Computed properties of Ca5CrNi2O8 (P4/mmm)

Ca5CrNi2O8 was modelled from Mg5CuNi2O8 (P4/mmm; itself a constructed crystal) by replacing Cu by Cr, then replacing Mg by Ca.

Method
Our DFT code relaxed the cell in r2SCAN, with our DFT code's soft PAW datasets, plane waves to 500 eV, Gaussian smearing of 0.1 eV. That geometry also served for the hybrid HSE06 (our DFT code). A copy was also relaxed with PBEsol (our DFT code).

Computing times, on virtual CPUs of a shared AMD EPYC server
Method | k-points | One run
r2SCAN (our DFT code) | 8×8×4 | 3.8 min on 1 CPU
r2SCAN (VASP) | 8×8×4 | not given
PBEsol (our DFT code) | 8×8×4 | 2.1 min on 1 CPU
r2SCAN (our DFT code, second run) | 8×8×4 | 1.9 min on 1 CPU
HSE06 (our DFT code) | 8×8×4 | 72 s on 16 CPUs
HSEsol (our DFT code) | 5×5×2 | 60 s on 4 CPUs
One run is the wall time to compute the 16-atom cell from scratch, at fixed geometry with those k-points, plus any analysis of its bands, orbitals and charges, which differs between methods.

A machine-learned potential finds that this structure, once disturbed, distorts and gains at least 24 meV per atom. HSE06 tends to make a metal's bands too wide and its moments too large, so a GGA is often nearer to measurement. Bulk Ca5CrNi2O8 was computed with parallel spins. At its relaxed geometry under PBEsol, the lower of two antiparallel starts ends within 15 meV per magnetic atom, so the true order is left open.

Structure
The crystal is tetragonal (P4/mmm). Its primitive cell in POSCAR format:
Ca5CrNi2O8
1.0
4.5533 0 0
0 4.5533 0
0 0 9.3875
O Ca Ni Cr
8 5 2 1
Direct
0 0.5 0.5
0.5 0 0.5
0 0.5 0
0.5 0 0
0 0 0.2105
0 0 0.7895
0.5 0.5 0.2691
0.5 0.5 0.7309
0.5 0.5 0
0 0.5 0.2592
0 0.5 0.7408
0.5 0 0.2592
0.5 0 0.7408
0 0 0.5
0.5 0.5 0.5
0 0 0

Stability
At 0 K, PBEsol finds it unstable, with imaginary vibration at the zone centre (down to 189i cm⁻¹).

Properties
Method | Formation energy (eV/atom) | Spin moment per atom (μB) | Volume per atom (Å³) | Bulk modulus (GPa)
r2SCAN | −2.416 | 0.42 | 12.16 | n/a
HSE06 | n/a | 0.40 | n/a | n/a
PBEsol | −2.131 | 0.40 | 11.90 | 135

It has no band gap in r2SCAN, and the states at the Fermi level are mainly Ni d and Cr d. It has none in HSE06 either. PBEsol+DMFT in the program w2dynamics has no result, as it moved more charge than its fixed density allows.